Relaxed point defects in SnGe2 (I41/amd)

Each is one defect in a periodic cell, named by the atoms that it adds and removes. Nearby atoms may have rearranged, and its site needn't be the most stable one. Unless it was free, the lattice is the bulk crystal's, which may come from another functional.

P in place of one Sn atom (Ge36PSn17), relaxed in r2SCAN:
54
Lattice="12.6744 0 0 -6.3372 -6.3372 9.0105 0 -25.3488 18.0209" pbc="T T T"
P 0 0 0
Ge 2.084 -2.117 2.908
Ge 6.337 -2.118 2.934
Ge 10.59 -2.117 2.908
Sn 0 -6.337 4.505
Ge 0 -8.446 6.075
Ge 4.22 -8.422 6.102
Ge 8.454 -8.422 6.102
Ge 2.102 -8.456 7.44
Ge 10.572 -8.456 7.44
Ge 6.337 -8.336 7.531
Sn -2.108 -10.567 9.01
Sn 2.108 -10.567 9.01
Sn 6.337 -10.543 9.032
Sn -2.132 -6.337 8.989
Sn 2.132 -6.337 8.989
Ge 0 -14.782 10.585
Ge 4.218 -14.776 10.581
Ge 8.456 -14.776 10.581
Ge -4.218 -10.572 10.581
Ge 0 -10.567 10.585
Ge 4.218 -10.572 10.581
Ge 4.229 -12.674 11.946
Ge 8.446 -12.674 11.946
Ge 0 -12.674 11.95
Sn -2.11 -16.901 13.516
Sn 2.11 -16.901 13.516
Sn 6.337 -16.894 13.52
Sn -2.118 -12.674 13.512
Sn 2.118 -12.674 13.512
Ge -2.118 -19.012 15.087
Ge 2.118 -19.012 15.087
Ge 6.337 -19.012 15.081
Ge 0 -19.012 16.437
Ge 4.229 -19.012 16.447
Ge 8.445 -19.012 16.447
Sn -4.229 -21.119 18.021
Sn 0 -21.143 18.042
Sn 4.229 -21.119 18.021
Ge -1.998 -25.349 19.5
Ge 1.998 -25.349 19.5
Ge 6.337 -25.349 19.605
Ge -2.084 -23.232 20.929
Ge 2.084 -23.232 20.929
Ge 6.337 -23.23 20.955
Sn -4.227 -27.459 22.526
Sn 0 -27.467 22.53
Sn 4.227 -27.459 22.526
Ge -4.22 -29.602 24.123
Ge 0 -29.577 24.096
Ge 4.22 -29.602 24.123
Ge -2.102 -29.567 25.461
Ge 2.102 -29.567 25.461
Ge 6.337 -29.688 25.552

P in place of one Ge atom (Ge35PSn18), relaxed in r2SCAN:
54
Lattice="12.6744 0 0 -6.3372 -6.3372 9.0105 0 -25.3488 18.0209" pbc="T T T"
Ge 2.132 -2.093 2.939
Ge 6.341 -2.111 2.929
Ge 10.551 -2.092 2.939
Sn 0.005 -6.334 4.505
Sn 4.231 -6.335 4.507
Sn 8.452 -6.335 4.507
Ge 0.005 -8.454 6.102
Ge 4.233 -8.445 6.078
Ge 8.45 -8.445 6.078
Ge 2.127 -8.445 7.443
Ge 6.342 -8.447 7.441
Ge 10.557 -8.444 7.443
Sn -2.097 -10.554 9.008
Sn 2.108 -10.554 9.01
Sn 6.342 -10.558 9.009
Sn -6.332 -6.335 9.007
Ge 0.005 -14.782 10.587
Ge 4.237 -14.78 10.586
Ge 8.448 -14.779 10.585
Ge -4.227 -10.564 10.585
Ge 0.005 -10.562 10.587
Ge 4.237 -10.563 10.587
Ge 0.004 -12.672 11.948
Ge 8.457 -12.672 11.95
Ge 4.227 -12.672 11.951
Sn -2.097 -16.892 13.52
Sn 2.105 -16.893 13.519
Sn 6.341 -16.909 13.525
Ge -2.102 -19.009 15.075
Ge 2.111 -19.009 15.076
P 6.342 -19.008 15.095
Ge 4.241 -19.009 16.424
Ge 8.444 -19.009 16.426
Ge 0.005 -19.009 16.457
Sn 4.233 -25.347 18.025
Sn 8.45 -25.347 18.024
Sn 0.005 -21.123 18.019
Sn 4.24 -21.127 18.018
Sn 8.445 -21.128 18.02
Ge -2.107 -25.346 19.584
Ge 2.116 -25.346 19.586
Ge 6.342 -25.346 19.594
Ge 6.341 -23.233 20.95
Ge -2.124 -23.251 20.959
Ge 2.132 -23.25 20.959
Sn 4.241 -27.462 22.53
Sn 8.442 -27.462 22.53
Sn 0.004 -27.445 22.538
Ge -4.224 -29.573 24.098
Ge 0.005 -29.564 24.123
Ge 4.233 -29.573 24.098
Ge -2.118 -29.575 25.464
Ge 2.127 -29.575 25.464
Ge 6.342 -29.571 25.461
